Relaxed structures: R-3m SnSb2Te4(0001) on Pbam Ca2SnO4(010)

7 cells of SnSb2Te4(0001) on 6 of Ca2SnO4(010), with [1-540] along [103]; the film is strained by +0.3% and −1.2% in the plane and +0.6% along its normal. The learned potential PET-MAD placed the film on the substrate, for up to three pairs of terminations. DFT then relaxed up to 6 Å on each side of the interface, with the rest of the substrate held and the rest of the film rigid, and the same atoms of each slab alone.

The interface (48 Ca, 96 O, 28 Sb, 38 Sn and 56 Te atoms), relaxed in r2SCAN+rVV10:
266
Lattice="9.8038 5.7479 0 -9.8038 5.7479 0 0 0 60.48" pbc="T T F"
O 0 1.084 7.244
O -6.536 6.832 7.244
O -3.268 6.832 7.244
O 0 6.832 7.244
O 3.268 6.832 7.244
O 6.536 6.832 7.244
Sn -8.171 5.712 7.855
Sn -4.903 5.712 7.855
Sn -1.635 5.712 7.855
Sn 1.633 5.712 7.855
Sn 4.901 5.712 7.855
Sn 8.169 5.712 7.855
O -6.536 4.421 8.222
O -3.268 4.421 8.222
O 0 4.421 8.222
O 3.268 4.421 8.222
O 6.536 4.421 8.222
O 0 10.169 8.222
Ca -3.268 2.467 9.425
Ca 0 2.467 9.425
Ca 3.268 2.467 9.425
Ca -3.268 8.215 9.425
Ca 0 8.215 9.425
Ca 3.268 8.215 9.425
O -8.171 6.543 9.68
O -4.904 6.543 9.68
O -1.635 6.543 9.68
O 1.632 6.543 9.68
O 4.9 6.543 9.68
O 8.168 6.543 9.68
O -4.904 3.655 10.691
O -1.636 3.655 10.691
O 1.632 3.655 10.691
O 4.9 3.655 10.691
O -1.636 9.403 10.691
O 1.632 9.403 10.691
Ca -6.537 5.342 10.877
Ca -3.269 5.342 10.877
Ca -0.001 5.342 10.877
Ca 3.267 5.342 10.877
Ca 6.535 5.342 10.877
Ca -0.001 11.09 10.877
O 0 1.569 12.123
O -6.536 7.317 12.123
O -3.268 7.317 12.123
O 0 7.317 12.123
O 3.268 7.317 12.123
O 6.536 7.317 12.123
Sn -4.902 2.874 12.565
Sn -1.634 2.874 12.565
Sn 1.634 2.874 12.565
Sn 4.902 2.874 12.565
Sn -1.634 8.622 12.565
Sn 1.634 8.622 12.565
O -6.536 4.179 13.04
O -3.268 4.179 13.04
O 0 4.179 13.04
O 3.268 4.179 13.04
O 6.536 4.179 13.04
O 0 9.927 13.04
Ca 0 0.403 14.324
Ca -6.536 6.151 14.324
Ca -3.268 6.151 14.324
Ca 0 6.151 14.324
Ca 3.268 6.151 14.324
Ca 6.536 6.151 14.324
O -1.634 2.088 14.435
O 1.634 2.088 14.435
O -4.902 7.836 14.435
O -1.634 7.836 14.435
O 1.634 7.836 14.435
O 4.902 7.836 14.435
O -8.17 4.962 15.535
O -4.902 4.962 15.535
O -1.634 4.962 15.535
O 1.634 4.962 15.535
O 4.902 4.962 15.535
O 8.17 4.962 15.535
Ca -3.268 3.277 15.646
Ca 0 3.277 15.646
Ca 3.268 3.277 15.646
Ca -3.268 9.024 15.646
Ca 0 9.024 15.646
Ca 3.268 9.024 15.646
O 0 1.305 16.93
O -6.536 7.053 16.93
O -3.268 7.053 16.93
O 0 7.053 16.93
O 3.268 7.053 16.93
O 6.536 7.053 16.93
Sn -8.17 5.748 17.405
Sn -4.902 5.748 17.405
Sn -1.634 5.748 17.405
Sn 1.634 5.748 17.405
Sn 4.902 5.748 17.405
Sn 8.17 5.748 17.405
O -6.536 4.443 17.88
O -3.268 4.443 17.88
O 0 4.443 17.88
O 3.268 4.443 17.88
O 6.536 4.443 17.88
O 0 10.191 17.88
Ca -3.268 2.471 19.164
Ca 0 2.471 19.164
Ca 3.268 2.471 19.164
Ca -3.268 8.219 19.164
Ca 0 8.219 19.164
Ca 3.268 8.219 19.164
O -8.17 6.534 19.276
O -4.902 6.534 19.276
O -1.634 6.534 19.276
O 1.634 6.534 19.276
O 4.902 6.534 19.276
O 8.17 6.534 19.276
O 4.904 3.659 20.347
O -4.912 3.66 20.366
O -1.636 3.656 20.359
O 1.632 3.65 20.355
O -1.623 9.411 20.363
O 1.635 9.406 20.362
Ca -6.538 5.344 20.473
Ca -3.268 5.344 20.475
Ca -0.001 5.341 20.479
Ca 3.266 5.343 20.479
Ca 6.537 5.348 20.478
Ca 0.003 11.094 20.476
O -0.011 1.569 21.772
O -6.534 7.317 21.762
O -3.261 7.329 21.752
O 0.003 7.332 21.771
O 3.27 7.332 21.775
O 6.532 7.329 21.766
Sn -4.896 2.89 22.239
Sn -1.644 2.894 22.239
Sn 1.628 2.873 22.229
Sn 4.909 2.883 22.215
Sn -1.634 8.636 22.231
Sn 1.636 8.627 22.231
O -6.556 4.199 22.709
O -3.276 4.193 22.669
O 0.002 4.175 22.668
O 3.265 4.171 22.66
O 6.54 4.185 22.667
O 0.024 9.944 22.709
Ca -0.051 0.46 23.965
Ca -6.491 6.2 23.96
Ca -3.254 6.176 23.983
Ca 0.004 6.186 23.99
Ca 3.268 6.192 23.991
Ca 6.522 6.186 23.988
O 1.631 2.099 24.133
O -1.64 2.151 24.138
O -4.901 7.881 24.11
O -1.644 7.901 24.129
O 4.915 7.911 24.139
O 1.638 7.942 24.152
O 1.635 5.032 25.044
Ca 0.007 3.549 25.149
Ca 3.267 3.537 25.075
O -4.916 5.038 25.119
O -1.636 5.038 25.075
O 4.904 5.024 25.066
O 8.184 5.022 25.093
Ca -0.059 9.226 25.139
Ca 3.328 9.24 25.146
Ca -3.3 9.263 25.146
Ca -3.248 3.539 25.222
O -8.171 5.071 25.334
Te -8.28 5.741 27.395
Te -4.112 6.65 27.828
Te 0.054 7.396 27.929
Te 7.112 4.997 28.01
Te 4.321 8.142 28.049
Te -1.298 3.192 28.107
Te 2.902 4.115 28.144
Sb -6.51 7.316 29.5
Sb 1.875 9.112 29.504
Sb -0.609 0.756 29.589
Sb -2.327 8.233 29.561
Sb -3.691 4.106 29.744
Sb 0.562 4.907 29.783
Sb 4.864 5.674 29.778
Te 1.03 2.518 31.613
Te 5.213 3.302 31.643
Te -5.998 4.951 31.627
Te -1.817 5.788 31.629
Te 2.368 6.665 31.597
Te 6.635 7.475 31.626
Te -0.37 9.885 31.669
Sn -1.335 3.347 33.525
Sn 2.867 4.168 33.525
Sn 7.068 4.989 33.525
Sn -8.338 5.811 33.525
Sn -4.136 6.632 33.525
Sn 0.066 7.453 33.525
Sn 4.267 8.274 33.525
Te -0.87 0.889 35.418
Te -3.671 4.174 35.418
Te 0.531 4.995 35.418
Te 4.732 5.816 35.418
Te -6.472 7.458 35.418
Te -2.27 8.28 35.418
Te 1.931 9.101 35.418
Sb 0.992 2.539 37.402
Sb 5.193 3.36 37.402
Sb -6.011 5.002 37.402
Sb -1.809 5.823 37.402
Sb 2.392 6.644 37.402
Sb 6.594 7.465 37.402
Sb -0.409 9.929 37.402
Te -1.344 3.364 39.069
Te 2.858 4.186 39.069
Te 7.059 5.007 39.069
Te -8.347 5.828 39.069
Te -4.145 6.649 39.069
Te 0.057 7.47 39.069
Te 4.258 8.291 39.069
Te -0.856 0.869 42.168
Te -3.658 4.153 42.168
Te 0.544 4.974 42.168
Te 4.746 5.795 42.168
Te -6.459 7.438 42.168
Te -2.257 8.259 42.168
Te 1.945 9.08 42.168
Sb 1.004 2.512 43.836
Sb 5.206 3.333 43.836
Sb -5.999 4.975 43.836
Sb -1.797 5.796 43.836
Sb 2.405 6.618 43.836
Sb 6.606 7.439 43.836
Sb -0.396 9.902 43.836
Te -1.33 3.343 45.821
Te 2.872 4.164 45.821
Te 7.073 4.985 45.821
Te -8.333 5.806 45.821
Te -4.131 6.627 45.821
Te 0.071 7.448 45.821
Te 4.272 8.27 45.821
Sn -0.868 0.884 47.714
Sn -3.669 4.168 47.714
Sn 0.532 4.989 47.714
Sn 4.734 5.811 47.714
Sn -6.47 7.453 47.714
Sn -2.269 8.274 47.714
Sn 1.933 9.095 47.714
Te 0.988 2.541 49.598
Te 5.189 3.362 49.598
Te -6.015 5.005 49.598
Te -1.813 5.826 49.598
Te 2.388 6.647 49.598
Te 6.59 7.468 49.598
Te -0.413 9.932 49.598
Sb -1.352 3.377 51.588
Sb 2.85 4.198 51.588
Sb 7.051 5.019 51.588
Sb -8.355 5.84 51.588
Sb -4.153 6.662 51.588
Sb 0.049 7.483 51.588
Sb 4.25 8.304 51.588
Te -0.89 0.926 53.26
Te -3.691 4.21 53.26
Te 0.51 5.032 53.26
Te 4.712 5.853 53.26
Te -6.492 7.495 53.26
Te -2.291 8.316 53.26
Te 1.911 9.137 53.26

The strained slab of R-3m SnSb2Te4(0001) alone (28 Sb, 14 Sn and 56 Te atoms), relaxed in r2SCAN+rVV10:
98
Lattice="9.8038 5.7479 0 -9.8038 5.7479 0 0 0 38.4" pbc="T T F"
Te -1.31 3.279 6.561
Te 2.891 4.1 6.561
Te 7.093 4.922 6.561
Te -8.313 5.743 6.561
Te -4.112 6.564 6.561
Te 0.09 7.385 6.561
Te 4.292 8.206 6.561
Sb -0.849 0.821 8.22
Sb -3.65 4.105 8.22
Sb 0.551 4.927 8.22
Sb 4.753 5.748 8.22
Sb -6.451 7.39 8.22
Sb -2.25 8.211 8.22
Sb 1.952 9.032 8.22
Te 1.004 2.483 10.211
Te 5.205 3.304 10.211
Te -5.999 4.946 10.211
Te -1.797 5.768 10.211
Te 2.404 6.589 10.211
Te 6.606 7.41 10.211
Te -0.397 9.873 10.211
Sn -1.339 3.319 12.105
Sn 2.862 4.14 12.105
Sn 7.064 4.961 12.105
Sn -8.342 5.782 12.105
Sn -4.14 6.603 12.105
Sn 0.061 7.424 12.105
Sn 4.263 8.245 12.105
Te -0.874 0.861 13.997
Te -3.675 4.145 13.997
Te 0.526 4.966 13.997
Te 4.728 5.788 13.997
Te -6.476 7.43 13.997
Te -2.275 8.251 13.997
Te 1.927 9.072 13.997
Sb 0.987 2.51 15.982
Sb 5.189 3.331 15.982
Sb -6.015 4.973 15.982
Sb -1.814 5.795 15.982
Sb 2.388 6.616 15.982
Sb 6.59 7.437 15.982
Sb -0.413 9.9 15.982
Te -1.348 3.336 17.648
Te 2.853 4.157 17.648
Te 7.055 4.978 17.648
Te -8.351 5.799 17.648
Te -4.149 6.62 17.648
Te 0.052 7.441 17.648
Te 4.254 8.263 17.648
Te -0.861 0.84 20.747
Te -3.662 4.125 20.747
Te 0.54 4.946 20.747
Te 4.741 5.767 20.747
Te -6.463 7.409 20.747
Te -2.261 8.23 20.747
Te 1.94 9.051 20.747
Sb 1 2.483 22.416
Sb 5.201 3.304 22.416
Sb -6.003 4.947 22.416
Sb -1.801 5.768 22.416
Sb 2.4 6.589 22.416
Sb 6.602 7.41 22.416
Sb -0.401 9.874 22.416
Te -1.334 3.314 24.401
Te 2.867 4.135 24.401
Te 7.069 4.956 24.401
Te -8.337 5.777 24.401
Te -4.135 6.599 24.401
Te 0.066 7.42 24.401
Te 4.268 8.241 24.401
Sn -0.872 0.855 26.294
Sn -3.674 4.14 26.294
Sn 0.528 4.961 26.294
Sn 4.73 5.782 26.294
Sn -6.475 7.424 26.294
Sn -2.273 8.245 26.294
Sn 1.929 9.066 26.294
Te 0.983 2.513 28.178
Te 5.185 3.334 28.178
Te -6.019 4.976 28.178
Te -1.818 5.797 28.178
Te 2.384 6.618 28.178
Te 6.585 7.44 28.178
Te -0.417 9.903 28.178
Sb -1.356 3.348 30.168
Sb 2.845 4.17 30.168
Sb 7.047 4.991 30.168
Sb -8.359 5.812 30.168
Sb -4.157 6.633 30.168
Sb 0.044 7.454 30.168
Sb 4.246 8.275 30.168
Te -0.895 0.897 31.84
Te -3.696 4.182 31.84
Te 0.506 5.003 31.84
Te 4.707 5.824 31.84
Te -6.497 7.466 31.84
Te -2.295 8.287 31.84
Te 1.906 9.109 31.84

The interface (48 Ca, 96 O, 28 Sb, 38 Sn and 56 Te atoms), relaxed in r2SCAN+rVV10:
266
Lattice="9.8038 5.7479 0 -9.8038 5.7479 0 0 0 60.48" pbc="T T F"
O -4.905 3.879 7.216
O -1.637 3.879 7.216
O 1.631 3.879 7.216
O 4.899 3.879 7.216
O -1.637 9.627 7.216
O 1.631 9.627 7.216
Ca -6.538 5.237 7.452
Ca -3.27 5.237 7.452
Ca -0.002 5.237 7.452
Ca 3.266 5.237 7.452
Ca 6.534 5.237 7.452
Ca -0.002 10.985 7.452
O 0 1.515 8.521
O -6.536 7.263 8.521
O -3.268 7.263 8.521
O 0 7.263 8.521
O 3.268 7.263 8.521
O 6.536 7.263 8.521
Sn -1.634 2.851 8.951
Sn 1.634 2.851 8.951
Sn -4.902 8.599 8.951
Sn -1.634 8.599 8.951
Sn 1.634 8.599 8.951
Sn 4.902 8.599 8.951
O -6.537 4.139 9.532
O -3.268 4.139 9.532
O -0.001 4.139 9.532
O 3.267 4.139 9.532
O 6.535 4.139 9.532
O -0.001 9.887 9.532
Ca 0.001 0.41 10.773
O -1.634 2.075 10.833
O 1.634 2.075 10.833
Ca -6.535 6.158 10.773
Ca -3.267 6.158 10.773
Ca 0.001 6.158 10.773
Ca 3.269 6.158 10.773
Ca 6.537 6.158 10.773
O -4.902 7.823 10.833
O -1.634 7.823 10.833
O 1.634 7.823 10.833
O 4.902 7.823 10.833
O -8.171 4.96 11.95
O -4.903 4.96 11.95
O -1.635 4.96 11.95
O 1.633 4.96 11.95
O 4.901 4.96 11.95
O 8.169 4.96 11.95
Ca -3.268 3.277 12.046
Ca 0 3.277 12.046
Ca 3.268 3.277 12.046
Ca -3.268 9.024 12.046
Ca 0 9.024 12.046
Ca 3.268 9.024 12.046
O 0 1.305 13.33
O -6.536 7.053 13.33
O -3.268 7.053 13.33
O 0 7.053 13.33
O 3.268 7.053 13.33
O 6.536 7.053 13.33
Sn -8.17 5.748 13.805
Sn -4.902 5.748 13.805
Sn -1.634 5.748 13.805
Sn 1.634 5.748 13.805
Sn 4.902 5.748 13.805
Sn 8.17 5.748 13.805
O -6.536 4.443 14.28
O -3.268 4.443 14.28
O 0 4.443 14.28
O 3.268 4.443 14.28
O 6.536 4.443 14.28
O 0 10.191 14.28
Ca -3.268 2.471 15.564
Ca 0 2.471 15.564
Ca 3.268 2.471 15.564
Ca -3.268 8.219 15.564
Ca 0 8.219 15.564
Ca 3.268 8.219 15.564
O -8.17 6.534 15.675
O -4.902 6.534 15.675
O -1.634 6.534 15.675
O 1.634 6.534 15.675
O 4.902 6.534 15.675
O 8.17 6.534 15.675
O -4.902 3.66 16.775
O -1.634 3.66 16.775
O 1.634 3.66 16.775
O 4.902 3.66 16.775
O -1.634 9.408 16.775
O 1.634 9.408 16.775
Ca -6.536 5.345 16.886
Ca -3.268 5.345 16.886
Ca 0 5.345 16.886
Ca 3.268 5.345 16.886
Ca 6.536 5.345 16.886
Ca 0 11.093 16.886
O 0 1.569 18.17
O -6.536 7.317 18.17
O -3.268 7.317 18.17
O 0 7.317 18.17
O 3.268 7.317 18.17
O 6.536 7.317 18.17
Sn -4.902 2.874 18.645
Sn -1.634 2.874 18.645
Sn 1.634 2.874 18.645
Sn 4.902 2.874 18.645
Sn -1.634 8.622 18.645
Sn 1.634 8.622 18.645
O -6.536 4.179 19.12
O -3.268 4.179 19.12
O 0 4.179 19.12
O 3.268 4.179 19.12
O 6.536 4.179 19.12
O 0 9.927 19.12
Ca -0.002 0.408 20.424
Ca -6.54 6.152 20.43
Ca -3.275 6.159 20.427
Ca 0.001 6.162 20.419
Ca 3.272 6.16 20.419
Ca 6.536 6.16 20.42
O -1.635 2.09 20.505
O 1.632 2.089 20.506
O -4.906 7.84 20.505
O -1.636 7.841 20.505
O 1.636 7.842 20.507
O 4.902 7.841 20.508
O -8.178 4.956 21.647
O -4.915 4.956 21.643
O -1.637 4.963 21.617
O 1.643 4.964 21.619
O 4.908 4.967 21.636
O 8.168 4.962 21.632
Ca -3.27 3.294 21.676
Ca 0 3.296 21.666
Ca 3.269 3.291 21.676
Ca -3.269 9.043 21.668
Ca -0.004 9.037 21.679
Ca 3.265 9.03 21.704
O -0.021 1.282 22.949
O -6.55 7.024 22.949
O -3.278 7.027 22.924
O 0.007 7.033 22.927
O 3.28 7.036 22.961
O 6.542 7.038 22.959
Sn -8.178 5.735 23.526
Sn -4.912 5.734 23.525
Sn -1.633 5.741 23.496
Sn 1.64 5.739 23.5
Sn 4.899 5.745 23.52
Sn 8.165 5.745 23.512
O -3.268 4.413 23.928
O 0.001 4.41 23.899
O 3.276 4.404 23.925
O -6.55 4.402 23.974
O 6.544 4.427 23.95
O -0.02 10.169 23.967
Ca -3.295 2.424 25.026
Ca -0.006 2.442 25.005
Ca 3.269 2.418 25.022
Ca -3.266 8.141 24.982
Ca 0.01 8.122 25.028
Ca 3.26 8.132 25.114
O 1.609 1.039 25.249
O 1.64 6.716 25.247
O -1.63 6.752 25.23
O -1.641 1.042 25.28
O 4.905 6.738 25.278
O -4.913 6.772 25.252
Te 8.291 5.74 27.744
Te 4.089 4.957 27.819
Te -0.116 4.173 27.921
Te -4.337 3.377 28.017
Te -7.087 6.621 27.966
Te -2.919 7.503 28.106
Te 1.288 8.355 28.085
Sb 0.347 1.716 29.509
Sb 6.006 6.603 29.482
Sb 1.811 5.804 29.606
Sb -5.308 8.337 29.61
Sb -2.431 4.995 29.734
Sb -1.143 9.252 29.675
Sb -6.701 4.238 29.775
Te -2.025 2.531 31.586
Te 2.155 3.375 31.608
Te -4.774 5.844 31.64
Te -0.583 6.627 31.63
Te 3.606 7.452 31.58
Te 6.396 4.219 31.657
Te 0.816 10.787 31.65
Sn -4.348 3.393 33.516
Sn -0.147 4.214 33.516
Sn 4.055 5.035 33.516
Sn 8.257 5.856 33.516
Sn -7.149 6.677 33.516
Sn -2.948 7.498 33.516
Sn 1.254 8.319 33.516
Te 0.318 1.756 35.408
Te -6.684 4.22 35.408
Te -2.483 5.041 35.408
Te 1.719 5.862 35.408
Te 5.92 6.683 35.408
Te -5.284 8.325 35.408
Te -1.082 9.146 35.408
Sb -2.022 2.584 37.393
Sb 2.18 3.405 37.393
Sb 6.382 4.226 37.393
Sb -4.823 5.869 37.393
Sb -0.621 6.69 37.393
Sb 3.58 7.511 37.393
Sb 0.779 10.795 37.393
Te -4.357 3.41 39.06
Te -0.156 4.231 39.06
Te 4.046 5.052 39.06
Te 8.247 5.873 39.06
Te -7.159 6.694 39.06
Te -2.957 7.516 39.06
Te 1.245 8.337 39.06
Te 0.332 1.735 42.159
Te -6.671 4.199 42.159
Te -2.469 5.02 42.159
Te 1.732 5.841 42.159
Te 5.934 6.662 42.159
Te -5.27 8.304 42.159
Te -1.069 9.126 42.159
Sb -2.009 2.558 43.827
Sb 2.192 3.379 43.827
Sb 6.394 4.2 43.827
Sb -4.81 5.842 43.827
Sb -0.609 6.663 43.827
Sb 3.593 7.484 43.827
Sb 0.792 10.769 43.827
Te -4.343 3.388 45.812
Te -0.142 4.209 45.812
Te 4.06 5.03 45.812
Te 8.261 5.852 45.812
Te -7.144 6.673 45.812
Te -2.943 7.494 45.812
Te 1.259 8.315 45.812
Sn 0.32 1.75 47.705
Sn -6.683 4.214 47.705
Sn -2.481 5.035 47.705
Sn 1.721 5.856 47.705
Sn 5.922 6.677 47.705
Sn -5.282 8.319 47.705
Sn -1.08 9.141 47.705
Te -2.026 2.587 49.589
Te 2.176 3.408 49.589
Te 6.378 4.229 49.589
Te -4.827 5.871 49.589
Te -0.625 6.692 49.589
Te 3.576 7.514 49.589
Te 0.775 10.798 49.589
Sb -4.365 3.422 51.579
Sb -0.164 4.244 51.579
Sb 4.038 5.065 51.579
Sb 8.239 5.886 51.579
Sb -7.167 6.707 51.579
Sb -2.965 7.528 51.579
Sb 1.237 8.349 51.579
Te 0.298 1.792 53.251
Te -6.705 4.256 53.251
Te -2.503 5.077 53.251
Te 1.699 5.898 53.251
Te 5.9 6.719 53.251
Te -5.304 8.362 53.251
Te -1.103 9.183 53.251

The interface (48 Ca, 96 O, 28 Sb, 38 Sn and 56 Te atoms), relaxed in r2SCAN+rVV10:
266
Lattice="9.8038 5.7479 0 -9.8038 5.7479 0 0 0 60.48" pbc="T T F"
Ca -3.267 2.175 7.408
Ca 0.001 2.175 7.408
Ca 3.268 2.175 7.408
O -8.17 6.454 7.406
O -4.902 6.454 7.406
O -1.634 6.454 7.406
O 1.634 6.454 7.406
O 4.902 6.454 7.406
O 8.169 6.454 7.406
Ca -3.267 7.923 7.408
Ca 0.001 7.923 7.408
Ca 3.268 7.923 7.408
O -4.902 3.589 8.385
O -1.634 3.589 8.385
O 1.634 3.589 8.385
O 4.902 3.589 8.385
O -1.634 9.336 8.385
O 1.634 9.336 8.385
Ca -6.535 5.294 8.534
Ca -3.267 5.294 8.534
Ca 0.001 5.294 8.534
Ca 3.268 5.294 8.534
Ca 6.536 5.294 8.534
Ca 0 11.042 8.534
O -0.001 1.556 9.854
O -6.537 7.304 9.854
O -3.269 7.304 9.854
O -0.001 7.304 9.854
O 3.267 7.304 9.854
O 6.535 7.304 9.854
Sn -1.634 2.86 10.29
Sn 1.634 2.86 10.29
Sn -4.902 8.608 10.29
Sn -1.634 8.608 10.29
Sn 1.634 8.608 10.29
Sn 4.902 8.608 10.29
O -6.536 4.165 10.764
O -3.268 4.165 10.764
O 0 4.165 10.764
O 3.268 4.165 10.764
O 6.536 4.165 10.764
O 0 9.913 10.764
Ca 0 0.403 12.047
Ca -6.536 6.151 12.047
Ca -3.268 6.151 12.047
Ca 0 6.151 12.047
Ca 3.268 6.151 12.047
Ca 6.536 6.151 12.047
O -1.634 2.088 12.158
O 1.634 2.088 12.158
O -4.902 7.836 12.158
O -1.634 7.836 12.158
O 1.634 7.836 12.158
O 4.902 7.836 12.158
O -8.17 4.962 13.258
O -4.902 4.962 13.258
O -1.634 4.962 13.258
O 1.634 4.962 13.258
O 4.902 4.962 13.258
O 8.17 4.962 13.258
Ca -3.268 3.277 13.369
Ca 0 3.277 13.369
Ca 3.268 3.277 13.369
Ca -3.268 9.024 13.369
Ca 0 9.024 13.369
Ca 3.268 9.024 13.369
O 0 1.305 14.653
O -6.536 7.053 14.653
O -3.268 7.053 14.653
O 0 7.053 14.653
O 3.268 7.053 14.653
O 6.536 7.053 14.653
Sn -8.17 5.748 15.128
Sn -4.902 5.748 15.128
Sn -1.634 5.748 15.128
Sn 1.634 5.748 15.128
Sn 4.902 5.748 15.128
Sn 8.17 5.748 15.128
O -6.536 4.443 15.603
O -3.268 4.443 15.603
O 0 4.443 15.603
O 3.268 4.443 15.603
O 6.536 4.443 15.603
O 0 10.191 15.603
Ca -3.268 2.471 16.887
Ca 0 2.471 16.887
Ca 3.268 2.471 16.887
Ca -3.268 8.219 16.887
Ca 0 8.219 16.887
Ca 3.268 8.219 16.887
O -8.17 6.534 16.999
O -4.902 6.534 16.999
O -1.634 6.534 16.999
O 1.634 6.534 16.999
O 4.902 6.534 16.999
O 8.17 6.534 16.999
O -4.902 3.66 18.098
O -1.634 3.66 18.098
O 1.634 3.66 18.098
O 4.902 3.66 18.098
O -1.634 9.408 18.098
O 1.634 9.408 18.098
Ca -6.536 5.345 18.21
Ca -3.268 5.345 18.21
Ca 0 5.345 18.21
Ca 3.268 5.345 18.21
Ca 6.536 5.345 18.21
Ca 0 11.093 18.21
O 0 1.569 19.493
O -6.536 7.317 19.493
O -3.268 7.317 19.493
O 0 7.317 19.493
O 3.268 7.317 19.493
O 6.536 7.317 19.493
Sn -4.902 2.874 19.968
Sn -1.634 2.874 19.968
Sn 1.634 2.874 19.968
Sn 4.902 2.874 19.968
Sn -1.634 8.622 19.968
Sn 1.634 8.622 19.968
O -6.534 4.18 20.415
O -3.27 4.18 20.417
O 0 4.175 20.413
O 3.273 4.178 20.413
O 6.535 4.181 20.416
O -0.004 9.926 20.413
Ca 0.001 6.159 21.647
Ca -0.008 0.397 21.67
Ca 6.527 6.145 21.696
Ca -6.527 6.15 21.669
Ca -3.27 6.156 21.665
Ca 3.276 6.15 21.674
O -1.636 2.087 21.837
O 1.643 2.084 21.838
O 1.628 7.846 21.843
O 4.897 7.843 21.84
O -4.894 7.847 21.85
O -1.639 7.853 21.853
O -8.173 4.953 22.846
O -1.628 4.979 22.822
O 1.641 4.954 22.814
O -4.9 4.965 22.883
O 4.9 4.95 22.915
O 8.158 4.964 22.906
Ca -3.263 3.284 23.075
Ca 0.003 3.283 23.054
Ca 3.27 3.272 23.109
Ca -3.27 9.021 23.144
Ca -0.008 9.027 23.119
Ca 3.266 9.025 23.097
O 0.027 1.329 24.268
O 0.002 7.045 24.332
O 3.23 7.046 24.273
O -6.512 7.052 24.323
O 6.508 7.068 24.267
O -3.256 7.046 24.392
Sn 1.624 5.752 24.649
Sn -4.887 5.747 24.734
Sn -1.615 5.741 24.677
Sn -8.164 5.802 24.657
Sn 4.876 5.813 24.739
Sn 8.162 5.852 24.718
O -3.208 4.544 25.188
O 0.022 4.541 25.156
O -6.569 4.608 25.246
O 3.229 4.609 25.259
O 6.531 4.68 25.32
O -0.013 10.417 25.258
Te -1.623 1.649 27.664
Te 2.51 2.511 27.712
Te 4.038 6.633 27.746
Te -3.019 9.012 27.707
Te 1.201 9.899 27.838
Te -4.514 5.146 27.855
Te -0.3 5.914 27.879
Sb 4.457 4.158 29.342
Sb -1.178 10.757 29.346
Sb -3.962 2.467 29.425
Sb 0.26 3.378 29.447
Sb -6.83 5.878 29.464
Sb -2.644 6.735 29.507
Sb 1.544 7.554 29.588
Te 2.063 4.974 31.404
Te 6.239 5.851 31.373
Te -0.702 8.328 31.445
Te 3.51 9.117 31.436
Te 0.615 0.933 31.466
Te -2.13 4.176 31.499
Te -4.939 7.525 31.502
Sn -1.68 1.757 33.346
Sn 2.522 2.578 33.346
Sn -4.481 5.041 33.346
Sn -0.28 5.862 33.346
Sn 3.922 6.684 33.346
Sn -3.081 9.147 33.346
Sn 1.121 9.968 33.346
Te -4.016 2.584 35.238
Te 0.185 3.405 35.238
Te 4.387 4.226 35.238
Te 8.589 5.047 35.238
Te -6.817 5.868 35.238
Te -2.616 6.689 35.238
Te 1.586 7.51 35.238
Sb 0.646 0.948 37.223
Sb -2.155 4.233 37.223
Sb 2.047 5.054 37.223
Sb 6.249 5.875 37.223
Sb -4.956 7.517 37.223
Sb -0.754 8.338 37.223
Sb 3.448 9.159 37.223
Te -1.689 1.774 38.889
Te 2.512 2.595 38.889
Te -4.49 5.059 38.889
Te -0.289 5.88 38.889
Te 3.913 6.701 38.889
Te -3.09 9.164 38.889
Te 1.112 9.985 38.889
Te -4.003 2.563 41.988
Te 0.199 3.384 41.988
Te 4.4 4.205 41.988
Te -6.804 5.847 41.988
Te -2.602 6.668 41.988
Te 1.599 7.49 41.988
Te -1.202 10.774 41.988
Sb 0.659 0.922 43.656
Sb -2.142 4.206 43.656
Sb 2.059 5.027 43.656
Sb 6.261 5.848 43.656
Sb -4.943 7.491 43.656
Sb -0.742 8.312 43.656
Sb 3.46 9.133 43.656
Te -1.675 1.752 45.642
Te 2.526 2.574 45.642
Te -4.476 5.037 45.642
Te -0.275 5.858 45.642
Te 3.927 6.679 45.642
Te -3.076 9.143 45.642
Te 1.126 9.964 45.642
Sn -4.014 2.578 47.535
Sn 0.187 3.399 47.535
Sn 4.389 4.22 47.535
Sn 8.59 5.041 47.535
Sn -6.815 5.862 47.535
Sn -2.614 6.684 47.535
Sn 1.588 7.505 47.535
Te 0.643 0.951 49.419
Te -2.159 4.236 49.419
Te 2.043 5.057 49.419
Te 6.245 5.878 49.419
Te -4.96 7.52 49.419
Te -0.758 8.341 49.419
Te 3.443 9.162 49.419
Sb -1.697 1.787 51.409
Sb 2.504 2.608 51.409
Sb -4.498 5.071 51.409
Sb -0.297 5.892 51.409
Sb 3.905 6.713 51.409
Sb -3.098 9.177 51.409
Sb 1.104 9.998 51.409
Te -4.037 2.62 53.081
Te 0.165 3.441 53.081
Te 4.367 4.262 53.081
Te 8.568 5.083 53.081
Te -6.838 5.905 53.081
Te -2.636 6.726 53.081
Te 1.566 7.547 53.081
